Relaxed structures: amorphous SiO2/HfO2 with an oxide layer of 75% Ac and 25% Zr

Each slab has the added oxide between SiO2 below and HfO2 above. Learned potentials melted, quenched and relaxed it. DFT then relaxed only its middle, for up to 12 steps.

A slab (Ac6Hf24O109Si24Zr2), relaxed in r2SCAN:
165
Lattice="10.5 0 0 0 10.5 0 0 0 30" pbc="T T F"
O 1.109 0.936 5.346
O 3.78 10.468 5.268
O 6.567 9.819 5.527
O 9.047 0.356 5.557
O 8.426 7.992 5.685
Si 2.573 0.771 6.027
Si 8.095 9.594 6.059
Si 10.237 1.318 6.181
O 10.096 2.97 6.192
O 6.473 6.124 6.183
Si 5.128 10.182 6.192
O 3.135 2.263 6.366
O 8.878 5.301 6.431
Si 7.968 6.648 6.54
O 5.051 3.951 6.711
O 5.435 1.147 6.874
O 4.681 8.892 7.077
Si 4.541 2.48 7.162
Si 9.962 4.317 7.154
Si 5.628 5.337 7.334
O 0.673 5.413 7.433
O 2.347 10.496 7.463
O 10.433 0.871 7.736
O 8.275 9.634 7.671
O 4.578 6.407 7.942
O 2.32 7.533 7.852
O 7.896 7.128 8.11
Si 3.906 7.888 8.091
Si 0.96 6.769 8.327
O 10.276 7.886 8.315
O 6.603 4.826 8.533
Si 1.273 0.52 8.567
O 9.624 3.639 8.601
Si 8.754 8.41 8.623
O 4.354 2.448 8.768
Si 7.971 4.07 9.276
O 1.875 1.789 9.371
O 4.061 8.524 9.538
O 1.131 9.768 9.586
O 7.546 2.633 9.943
Si 3.242 2.478 9.961
O 1.18 6.937 9.986
O 8.393 8.769 10.12
O 2.851 3.977 10.517
O 8.454 5.025 10.516
Si 1.266 8.486 10.576
O 9.088 0.656 11.007
Si 4.094 8.344 11.154
O 3.802 1.696 11.267
Si 8.008 1.867 11.328
O 0.402 4.306 11.267
Si 9.059 9.57 11.344
O 4.678 6.964 11.64
O 2.5 8.537 11.6
O 0.003 8.828 11.588
Si 9.388 4.474 11.741
O 4.882 9.597 11.758
Si 1.916 4.257 11.85
O 8.773 3.03 12.219
O 6.878 1.251 12.28
O 8.281 9.214 12.689
Si 3.558 2.151 12.826
O 2.064 2.883 12.784
O 2.235 5.418 12.912
O 9.402 5.463 13.03
Zr 6.336 9.77 13.064
O 4.618 3.204 13.408
Ac 4.72 5.936 13.725
O 3.445 0.82 13.79
O 6.967 4.939 14.018
Ac 0.172 8.143 14.114
O 6.073 8.145 14.27
Si 8.412 5.513 14.371
O 6.787 0.075 14.813
Ac 6.781 2.517 14.758
O 8.507 7.073 14.766
Si 2.606 0.524 15.178
O 1.951 9.53 15.269
O 1.456 1.653 15.363
Ac 1.691 4.346 15.357
O 9.052 4.603 15.57
O 9.334 9.488 15.608
O 3.276 6.058 15.733
Hf 7.499 8.709 15.679
O 0.482 6.638 15.938
O 5.022 2.939 16.259
O 3.657 0.638 16.453
Ac 10.335 0.764 17.012
O 7.983 1.579 16.981
Si 4.114 2.034 17.188
Zr 9.49 5.862 17.301
O 7.729 7.256 17.269
Ac 2.343 7.743 17.274
O 6.511 9.501 17.296
O 0.615 4.473 17.58
O 2.766 2.803 17.653
Hf 7.044 0.651 18.357
O 0.982 9.681 18.359
O 5.067 1.612 18.524
Hf 6.376 7.933 18.649
O 4.378 8.458 18.646
O 0.099 6.916 18.659
O 8.429 4.924 18.819
Hf 1.635 3.686 19.101
O 5.717 5.991 19.099
O 8.702 10.186 19.136
O 0.144 2.289 19.187
O 2.52 5.794 19.293
O 7.333 2.101 19.928
O 6.388 9.588 19.937
O 3.559 3.647 20.147
O 2.721 0.258 20.291
Hf 4.234 5.764 20.345
O 7.752 7.47 20.258
Hf 1.048 9.823 20.278
Hf 5.208 2.487 20.396
Hf 7.465 5.453 20.421
Hf 0.893 6.54 20.369
O 2.26 8.151 20.442
Hf 4.193 9.413 20.426
Hf 9.216 2.554 20.555
O 0.554 4.528 20.712
Hf 8.298 9.319 20.864
O 5.691 4.412 21.092
O 10.188 8.15 21.075
O 9.958 0.628 21.164
O 5.055 0.741 21.194
O 4.88 7.586 21.153
O 8.56 4.209 21.411
O 1.405 2.538 22.737
O 6.658 2.538 22.743
O 1.409 6.034 22.735
O 6.658 6.04 22.743
O 1.407 9.535 22.737
O 6.661 9.535 22.741
O 4.133 2.541 22.939
O 9.379 2.539 22.93
O 4.131 6.042 22.937
O 9.381 6.042 22.93
O 4.13 9.543 22.939
O 9.382 9.539 22.931
Hf 5.247 0.791 23.23
Hf 10.496 0.791 23.219
Hf 5.247 4.293 23.228
Hf 10.495 4.29 23.217
Hf 5.245 7.793 23.229
Hf 10.497 7.79 23.218
Hf 2.659 2.54 24.323
Hf 7.912 2.538 24.325
Hf 2.659 6.038 24.323
Hf 7.914 6.04 24.324
Hf 2.657 9.539 24.325
Hf 7.915 9.537 24.325
O 1.366 0.789 24.692
O 6.62 0.789 24.7
O 9.062 0.789 24.746
O 1.366 4.29 24.691
O 6.619 4.292 24.7
O 9.06 4.29 24.743
O 1.365 7.79 24.692
O 6.619 7.795 24.699
O 9.062 7.788 24.748
O 3.806 0.791 24.754
O 3.807 4.29 24.751
O 3.805 7.79 24.752

A slab (Ac6Hf24O109Si24Zr2), relaxed in r2SCAN:
165
Lattice="10.5 0 0 0 10.5 0 0 0 30" pbc="T T F"
O 0.8 4.905 5.37
O 2.121 7.28 5.354
O 0.813 2.128 5.715
O 10.127 7.461 5.725
O 3.674 9.359 5.659
O 4.831 1.484 5.763
O 3.021 3.514 5.831
Si 0.868 6.426 5.938
O 6.137 9.443 5.994
Si 1.425 3.586 6.118
O 0.05 10.174 6.128
Si 4.831 10.38 6.238
Si 3.241 7.932 6.326
Si 4.372 2.923 6.519
O 5.405 4.219 6.504
O 4.287 6.705 6.51
O 6.742 6.724 6.747
Si 9.913 8.779 6.679
Si 0.687 0.964 6.865
O 8.355 8.876 6.908
Si 6.857 8.357 6.99
Si 5.452 5.758 7.117
O 2.126 0.716 7.608
O 1.055 6.288 7.556
O 1.073 3.748 7.694
O 2.691 8.242 7.843
O 4.603 10.493 7.83
O 10.264 1.556 8.089
O 4.023 2.496 8.062
O 0.096 8.623 8.141
Si 1.317 7.613 8.446
Si 3.498 0.993 8.46
O 6.269 8.581 8.476
O 5.309 5.519 8.724
Si 0.381 2.865 8.848
O 9.616 3.681 9.485
O 7.099 4.186 9.93
O 3.541 0.668 10.007
O 1.342 7.207 9.986
Si 6.404 8.332 10.04
O 1.342 2.612 10.181
Si 5.965 5.32 10.172
O 6.672 6.802 10.505
Si 8.488 3.794 10.631
O 4.912 8.742 10.617
O 7.712 9.138 10.586
Si 3.765 9.887 10.95
O 2.293 9.284 11.149
O 8.321 2.355 11.4
O 4.999 5.075 11.39
Si 1.331 7.988 11.409
O 10.267 8.508 11.659
O 8.754 4.91 11.777
Si 1.314 2.772 11.851
Si 8.719 9.002 11.86
O 0.209 1.6 12.336
O 4.38 10.482 12.286
O 0.948 4.163 12.5
Si 9.086 1.576 12.575
O 1.986 7.133 12.572
O 8.733 10.466 12.554
O 2.661 2.227 12.653
O 7.997 7.941 12.864
Ac 4.756 6.714 13.082
Zr 8.437 6.067 13.318
Si 4.13 0.009 13.857
Si 3.45 2.766 13.994
O 3.877 4.285 13.96
O 8.794 1.953 14.113
O 4.568 1.574 14.267
Ac 1.689 5.539 14.448
O 2.665 10.128 14.371
O 5.206 9.505 14.526
O 6.899 5.698 14.607
O 9.835 6.315 14.575
Ac 0.418 0.433 14.887
O 3.528 6.995 14.93
O 2.418 2.582 15.332
Ac 6.91 0.625 15.369
O 8.96 9.704 15.668
O 7.044 3.348 15.918
Si 6.791 4.955 16.092
O 0.145 2.462 16.33
Ac 3.437 8.8 16.453
Ac 9.495 7.657 16.649
Si 1.673 2.935 16.766
O 1.366 7.213 16.809
O 1.536 4.536 16.91
O 8.243 5.269 16.937
O 5.508 5.469 16.89
Zr 8.845 3.108 16.966
O 5.217 0.22 17.148
O 1.383 10.292 17.055
O 8.217 1.319 17.43
O 2.141 2.216 18.142
Hf 1.787 6.034 18.336
O 3.601 7.147 18.452
O 9.7 3.745 18.678
O 10.205 6.405 18.816
O 10.095 9.147 18.759
O 6.878 9.289 18.764
O 6.767 4.12 18.881
O 3.315 4.634 18.854
Hf 5.106 5.633 18.895
O 6.946 6.694 18.863
Hf 8.524 0.006 19.014
Hf 1.409 0.262 18.989
O 3.332 9.839 19.023
Hf 5.28 0.192 19.064
Hf 8.46 5.399 19.269
O 10.071 1.175 19.506
O 4.719 1.982 19.798
O 7.094 1.159 19.886
Hf 3.127 3.166 20.23
O 1.692 7.026 20.212
Hf 3.357 8.222 20.326
Hf 10.454 2.912 20.428
Hf 6.512 2.956 20.426
Hf 6.836 8.043 20.413
Hf 10.339 7.958 20.393
O 1.721 1.75 20.538
O 5.029 6.985 20.516
O 8.579 6.847 20.748
O 1.391 4.285 20.762
O 4.963 4.288 20.835
O 1.42 9.463 20.772
O 5.128 9.494 20.832
O 8.493 3.987 20.861
O 8.531 9.446 20.85
O 3.255 3.065 22.483
O 6.752 3.066 22.485
O 10.254 3.061 22.487
O 3.254 8.313 22.499
O 6.752 8.314 22.499
O 10.253 8.31 22.498
O 3.254 0.339 22.686
O 6.757 0.339 22.689
O 10.255 0.334 22.691
O 3.254 5.591 22.684
O 6.759 5.591 22.689
O 10.256 5.589 22.685
Hf 1.505 4.476 22.969
Hf 5.005 4.479 22.969
Hf 8.507 4.477 22.972
Hf 1.506 9.724 22.982
Hf 5.005 9.726 22.982
Hf 8.503 9.724 22.984
Hf 3.256 1.815 24.068
Hf 6.755 1.815 24.07
Hf 10.256 1.81 24.071
Hf 3.255 7.058 24.078
Hf 6.757 7.06 24.08
Hf 10.256 7.057 24.078
O 1.508 3.105 24.44
O 5.001 3.107 24.44
O 8.501 3.103 24.442
O 1.506 0.666 24.501
O 5.005 0.668 24.499
O 8.505 0.665 24.504
O 1.504 5.911 24.5
O 5.005 5.912 24.498
O 8.51 5.91 24.503
O 1.505 8.352 24.454
O 5.004 8.352 24.454
O 8.5 8.351 24.456

A slab (Ac6Hf24O109Si24Zr2), relaxed in r2SCAN:
165
Lattice="10.5 0 0 0 10.5 0 0 0 30" pbc="T T F"
O 8.537 1.519 5.362
O 7.627 9.33 5.399
O 7.318 6.586 5.464
O 8.149 4.062 5.637
O 9.685 7.836 5.594
O 0.241 3.421 5.705
O 1.026 5.926 5.869
Si 9.214 2.897 6.021
O 5.529 4.662 6.009
Si 8.112 7.9 6.029
Si 7.677 0.293 6.093
Si 7.079 5.138 6.199
O 2.837 4.144 6.256
Si 0.442 7.311 6.447
O 6.146 0.677 6.527
Si 1.261 4.443 6.506
O 1.574 8.473 6.713
Si 4.309 4.074 6.935
O 4.557 2.524 7.247
O 8.451 0.153 7.511
O 9.367 2.627 7.619
O 7.882 7.853 7.65
Si 5.653 1.527 7.846
O 7.405 5.312 7.79
O 10.353 6.924 7.898
O 3.285 7.091 8.011
O 0.984 4.418 8.126
Si 2.449 8.462 8.097
Si 8.473 1.536 8.379
O 7.002 2.208 8.449
O 4.376 4.827 8.369
O 3.362 9.729 8.444
Si 7.291 6.694 8.639
O 5.745 7.101 8.787
Si 4.351 6.326 8.945
O 5.39 0.558 9.175
Si 0.031 7.551 9.362
O 1.463 8.333 9.427
O 9.226 1.063 9.709
O 9.52 8.748 9.699
Si 0.687 4.622 9.778
O 7.997 6.706 10.046
O 0.217 6.18 10.216
Si 9.124 10.122 10.445
O 4.041 6.458 10.516
Si 5.97 10.268 10.477
O 10.026 3.739 10.574
O 2.067 4.564 10.646
O 5.115 8.907 10.625
O 7.528 9.974 10.718
Ac 2.706 10.458 10.666
O 2.79 2.162 11.007
Si 4.782 7.535 11.493
O 10.304 10.293 11.528
O 7.724 4.71 11.582
Si 7.702 6.353 11.618
O 5.418 0.652 11.729
Si 2.781 3.548 11.787
Si 9.034 3.788 11.943
O 6.181 6.894 12.017
O 4.333 3.938 12.268
O 3.594 8.027 12.455
O 8.479 2.363 12.57
O 8.821 6.939 12.564
Ac 0.867 6.179 13.002
O 1.823 0.209 13.124
O 1.927 3.803 13.132
Si 0.312 10.073 13.071
O 9.716 4.433 13.228
Si 5.438 0.585 13.348
O 0.804 8.55 13.284
Si 4.851 3.463 13.754
O 4.518 1.828 13.853
O 6.512 3.505 13.88
O 6.899 0.876 14.034
Si 7.716 2.327 14.047
O 4.859 9.78 14.037
O 9.61 10.495 14.023
Hf 2.827 9.034 14.118
O 4.159 4.077 15.026
Ac 8.153 5.623 15.018
O 2.36 7.368 14.997
O 7.953 7.953 15.338
O 0.128 5.803 15.396
O 8.354 2.608 15.518
Ac 1.83 3.553 15.637
Hf 8.867 9.549 15.632
O 2.9 10.212 15.718
O 0.281 1.59 16.313
O 0.145 9.033 16.322
Ac 5.073 0.781 16.472
Hf 1.169 7.057 16.651
O 7.796 0.222 16.886
Hf 1.462 0.05 17.086
O 2.374 5.48 17.117
O 2.918 1.837 17.216
O 7.881 5.245 17.259
Zr 9.061 1.935 17.376
O 2.27 8.475 17.627
O 10.406 6.817 18.421
O 10.159 0.5 18.499
O 4.917 10.08 18.453
O 4.689 3.479 18.582
O 9.71 3.534 18.559
O 4.745 6.933 18.623
Hf 3.508 5.269 18.761
O 2.333 0.12 18.94
Hf 8.689 5.726 18.883
O 7.238 2.018 19.033
Hf 3.483 8.678 19.196
Hf 3.201 2.02 19.279
O 2.127 3.797 19.314
O 7.607 7.471 19.416
O 2.461 6.603 19.771
Ac 6.968 10.185 19.922
Zr 6.068 3.322 20.073
O 7.231 4.995 20.133
Hf 5.957 6.746 20.247
Hf 0.645 0.04 20.291
Hf 0.356 3.334 20.257
Hf 0.678 7.223 20.308
O 1.921 8.866 20.537
O 1.737 1.776 20.623
O 4.73 1.772 20.64
O 4.684 5.118 20.654
O 10.115 5.293 20.665
O 4.978 8.569 20.699
O 9.883 8.84 20.715
O 9.77 1.673 20.809
O 0.654 3.449 22.386
O 5.902 3.454 22.365
O 0.653 6.954 22.388
O 5.9 6.958 22.367
O 0.654 10.456 22.387
O 5.899 10.465 22.363
O 3.373 3.457 22.569
O 8.627 3.451 22.573
O 3.37 6.958 22.565
O 8.627 6.955 22.576
O 3.371 10.457 22.567
O 8.627 10.454 22.571
Hf 4.49 1.707 22.848
Hf 4.489 5.208 22.848
Hf 4.488 8.709 22.846
Hf 9.745 1.703 22.868
Hf 9.742 5.203 22.87
Hf 9.743 8.706 22.87
Hf 1.909 3.454 23.967
Hf 7.15 3.452 23.954
Hf 1.909 6.955 23.968
Hf 7.15 6.956 23.954
Hf 1.909 10.455 23.968
Hf 7.15 10.456 23.952
O 0.614 1.707 24.345
O 5.858 1.712 24.324
O 0.612 5.205 24.344
O 5.857 5.209 24.322
O 0.613 8.707 24.345
O 5.858 8.714 24.317
O 3.058 1.704 24.385
O 8.3 1.702 24.386
O 3.056 5.207 24.383
O 8.296 5.202 24.386
O 3.057 8.705 24.384
O 8.297 8.706 24.387

A slab (Ac6Hf24O109Si24Zr2), relaxed in r2SCAN:
165
Lattice="10.5 0 0 0 10.5 0 0 0 30" pbc="T T F"
O 0.289 7.352 5.398
O 8.168 8.371 5.397
O 5.524 9.154 5.528
O 7.539 0.433 5.557
O 8.546 5.795 5.606
O 2.95 8.216 5.603
O 7.878 3.098 5.932
Si 9.219 7.242 5.931
Si 7.068 9.426 5.998
O 3.415 0.221 6.259
O 9.895 1.526 6.325
O 10.325 4.081 6.303
Si 1.636 7.568 6.325
Si 4.06 9.236 6.258
Si 8.265 1.59 6.434
Si 8.732 4.411 6.425
O 1.94 2.366 6.452
Si 0.412 2.685 6.868
O 2.099 6.208 7.097
Si 2.875 1.327 7.303
O 9.375 7.399 7.549
O 1.203 8.597 7.514
O 7.112 9.356 7.63
O 4.313 8.902 7.809
O 4.19 2.051 7.948
O 7.849 1.303 8.012
O 8.316 4.594 7.969
O 6.321 6.755 8.021
Si 10.303 8.498 8.312
O 9.588 9.929 8.262
O 1.874 0.763 8.493
O 0.317 2.795 8.497
O 5.764 4.244 8.498
O 3.12 4.274 8.523
Si 2.657 5.803 8.572
Si 5.117 7.697 8.587
Si 8.041 10.284 8.598
Si 6.972 5.316 8.716
Si 4.426 3.384 8.851
O 3.954 6.67 9.028
Si 1.011 1.736 9.475
O 1.456 5.861 9.633
O 10.406 7.962 9.875
O 5.476 8.552 9.933
O 7.809 9.916 10.126
O 7.281 5.754 10.211
O 10.462 0.961 10.439
O 4.713 3.028 10.41
O 1.979 2.543 10.498
Si 0.696 6.78 10.679
O 3.008 9.464 10.903
Si 4.64 9.489 10.957
O 5.007 0.549 11.067
Ac 7.726 7.768 11.485
O 10.127 5.949 11.572
Si 4.89 2.059 11.684
O 1.747 7.379 11.749
Si 10.478 0.613 12.005
Si 2.051 2.824 12.081
Si 2.075 8.906 12.122
O 0.646 9.663 12.235
O 5.094 8.665 12.292
O 1.482 4.28 12.487
O 3.54 2.446 12.58
O 6.143 2.289 12.682
O 1.004 1.726 12.755
O 9.206 0.86 12.932
Si 0.06 5.042 12.894
O 9.438 3.937 13.224
O 2.857 9.07 13.525
O 7.555 9.302 13.468
O 7.522 6.509 13.597
Zr 7.129 0.63 13.813
Si 4.492 9.107 13.76
O 5.004 0.117 14.005
O 0.229 6.055 14.101
Ac 6.925 4.393 14.15
Zr 10.12 2.326 14.43
O 8.111 2.334 14.816
O 4.96 8.042 14.837
O 0.812 3.521 15.336
Si 0.209 6.58 15.643
Ac 7.367 7.957 15.559
O 2.033 1.132 15.709
O 9.719 7.871 15.736
O 6.997 0.221 15.785
O 1.653 7.205 15.917
Ac 4.411 1.107 16.33
O 9.976 1.431 16.324
O 6.367 5.624 16.269
O 6.306 2.889 16.711
O 10.214 5.482 16.73
Ac 3.821 7.019 16.731
Ac 0.865 9.579 16.672
Hf 8.022 1.715 16.94
O 3.269 9.454 16.886
Hf 1.372 2.481 16.968
O 3.115 3.371 17.343
O 8.479 3.441 18.013
Hf 6.606 4.512 17.979
O 8.228 0.291 18.291
O 1.731 0.752 18.421
O 4.671 0.612 18.638
Hf 10.009 4.828 18.578
O 4.884 5.705 18.619
O 8.163 5.865 18.586
O 4.807 8.279 18.564
O 1.679 5.556 18.724
O 1.596 8.378 18.722
O 0.542 3.058 18.904
Hf 3.299 9.583 19.025
Hf 3.397 4.352 19.145
O 5.407 3.348 19.301
O 9.445 8.48 19.833
Hf 8.315 10.117 20.104
Hf 1.325 1.601 20.201
Hf 1.613 7.014 20.188
Hf 5.086 7.173 20.242
Hf 4.899 1.683 20.271
O 3.021 2.851 20.333
Hf 8.28 6.946 20.301
O 6.858 8.387 20.277
O 10.169 5.82 20.48
O 3.28 8.209 20.584
O 3.075 0.407 20.714
O 10.123 0.544 20.699
O 3.225 5.724 20.726
O 6.588 0.605 20.751
O 6.577 5.806 20.772
O 1.383 1.726 22.388
O 4.88 1.723 22.387
O 8.383 1.721 22.387
O 1.376 6.975 22.383
O 4.882 6.972 22.385
O 8.385 6.972 22.385
O 1.381 4.448 22.578
O 4.883 4.447 22.578
O 8.382 4.443 22.574
O 1.383 9.7 22.579
O 4.882 9.696 22.577
O 8.382 9.696 22.576
Hf 3.133 0.317 22.871
Hf 6.633 0.314 22.869
Hf 10.133 0.316 22.87
Hf 3.132 5.564 22.866
Hf 6.634 5.563 22.867
Hf 10.131 5.566 22.867
Hf 1.381 2.981 23.971
Hf 4.882 2.979 23.97
Hf 8.382 2.979 23.969
Hf 1.38 8.229 23.967
Hf 4.881 8.229 23.966
Hf 8.382 8.228 23.968
O 3.133 1.689 24.343
O 6.631 1.687 24.339
O 10.132 1.688 24.342
O 3.128 6.939 24.334
O 6.634 6.937 24.337
O 10.131 6.937 24.341
O 3.131 4.131 24.396
O 6.633 4.13 24.397
O 10.13 4.13 24.396
O 3.132 9.379 24.396
O 6.631 9.378 24.396
O 10.131 9.38 24.397

A slab (Ac6Hf24O109Si24Zr2), relaxed in r2SCAN:
165
Lattice="10.5 0 0 0 10.5 0 0 0 30" pbc="T T F"
O 8.62 4.161 5.364
O 0.747 5.16 5.522
O 5.714 4.137 5.557
O 2.702 7.331 5.65
O 5.277 7.773 5.836
O 3.892 2.138 5.984
Si 7.195 4.681 6.035
O 7.341 6.293 5.973
Si 10.064 4.243 6.184
Si 2.022 5.938 6.239
O 3.81 9.864 6.162
O 3.202 4.806 6.273
Si 4.367 3.67 6.407
Si 3.845 8.242 6.404
O 0.061 2.708 6.533
O 7.486 8.92 6.622
Si 6.628 7.547 6.69
O 9.301 0.423 6.803
Si 3.911 0.792 6.942
O 9.757 8.275 7.536
Si 8.727 9.537 7.454
O 7.202 4.192 7.573
O 9.688 4.899 7.635
O 1.394 6.51 7.622
Si 9.943 1.676 7.657
O 5.21 1.019 7.938
O 2.667 0.768 7.953
O 4.679 3.568 7.996
O 3.847 7.892 8.008
O 6.277 7.185 8.257
Si 0.535 7.675 8.342
Si 8.517 4.153 8.492
O 8.979 2.593 8.609
O 1.433 8.998 8.586
O 0.371 0.977 8.789
Si 5.148 2.332 8.925
O 8.257 10.079 8.904
Si 1.675 0.043 8.99
Si 4.896 7.31 9.115
O 6.536 2.596 9.764
O 8.21 5.064 9.776
O 0.037 7.04 9.753
O 4.481 6.03 9.936
O 5.06 8.592 10.098
O 4.097 2.147 10.17
O 2.344 0.206 10.447
Si 8.423 9.949 10.511
O 9.964 9.692 10.925
Si 2.925 1.558 11.142
O 8.049 0.887 11.168
Si 7.255 2.269 11.18
Si 0.422 6.544 11.242
O 7.491 8.771 11.17
Si 8.143 5.053 11.378
O 1.55 5.454 11.412
O 1.851 2.644 11.52
Si 5.855 8.769 11.466
O 8.364 3.402 11.639
O 9.525 5.815 11.915
O 5.61 10.304 11.879
Ac 3.963 5.589 12.144
O 0.841 7.849 12.134
O 6.899 5.492 12.232
Si 0.208 9.342 12.337
O 6.132 2.299 12.383
O 3.656 1.232 12.639
O 5.397 7.743 12.601
O 1.248 10.437 12.848
Si 5.262 0.981 12.866
Ac 0.273 3.531 12.935
O 9.523 9.164 13.451
O 1.835 4.835 14.12
Ac 7.339 7.216 14.196
O 5.707 0.788 14.383
O 4.633 4.617 14.386
Zr 2.287 0.542 14.531
O 3.599 9.55 14.747
O 0.635 1.835 14.828
O 8.865 2.897 15.025
Si 9.758 9.363 15.092
O 3.26 2.222 15.31
Ac 6.534 3.184 15.315
O 9.001 0.272 15.41
Hf 3.056 4.208 15.425
O 0.852 9.601 15.414
Si 9.751 1.711 15.683
O 7.063 5.464 15.724
O 9.133 8.038 15.696
O 6.007 8.454 16.035
Hf 5.153 10.196 16.037
Ac 2.404 8.128 16.571
O 2.935 5.637 16.858
O 6.216 1.164 17.023
O 3.322 10.491 16.994
O 10.043 1.73 17.274
Ac 6.667 6.59 17.824
O 4.281 7.458 18.451
O 8.787 7.637 18.632
O 4.862 4.768 18.692
O 8.597 4.932 18.698
O 1.363 7.248 18.655
O 1.351 9.85 18.714
O 1.241 4.749 18.842
O 5.036 9.858 18.769
Hf 3.185 0.491 18.925
O 8.436 10.4 18.903
Zr 6.532 0.737 19.004
Hf 10.328 0.777 19.009
Hf 3.1 5.842 18.958
Hf 10.132 6.217 19.163
O 1.739 1.855 19.323
O 4.553 1.83 19.533
O 6.933 2.578 19.673
O 9.896 2.389 20.155
O 6.627 7.658 20.175
Hf 1.213 3.485 20.328
Hf 5.1 3.612 20.261
Hf 8.374 3.794 20.294
Hf 4.821 8.463 20.277
Hf 8.397 8.778 20.276
Hf 1.404 8.555 20.361
O 3.078 7.279 20.619
O 3.143 4.435 20.666
O 10.171 7.502 20.707
O 3.141 9.931 20.703
O 10.15 4.869 20.831
O 6.679 10.127 20.819
O 10.235 10.051 20.773
O 6.668 4.798 20.864
O 1.405 3.605 22.445
O 4.903 3.61 22.442
O 8.412 3.605 22.444
O 4.907 8.859 22.45
O 1.408 8.854 22.452
O 8.416 8.854 22.453
O 1.404 0.882 22.647
O 4.905 0.884 22.642
O 8.408 0.881 22.646
O 1.406 6.133 22.645
O 4.908 6.137 22.637
O 8.409 6.133 22.642
Hf 3.157 5.022 22.926
Hf 6.657 5.023 22.925
Hf 10.157 5.02 22.93
Hf 3.154 10.271 22.935
Hf 6.655 10.271 22.934
Hf 10.157 10.268 22.938
Hf 1.405 2.36 24.032
Hf 4.904 2.36 24.026
Hf 8.406 2.357 24.03
Hf 1.408 7.605 24.037
Hf 4.909 7.607 24.032
Hf 8.41 7.604 24.035
O 3.154 3.655 24.401
O 6.654 3.654 24.396
O 10.155 3.653 24.406
O 3.156 8.903 24.408
O 6.659 8.902 24.406
O 10.161 8.901 24.415
O 3.156 1.214 24.457
O 6.653 1.214 24.455
O 10.154 1.212 24.46
O 3.161 6.46 24.454
O 6.658 6.46 24.453
O 10.157 6.458 24.458
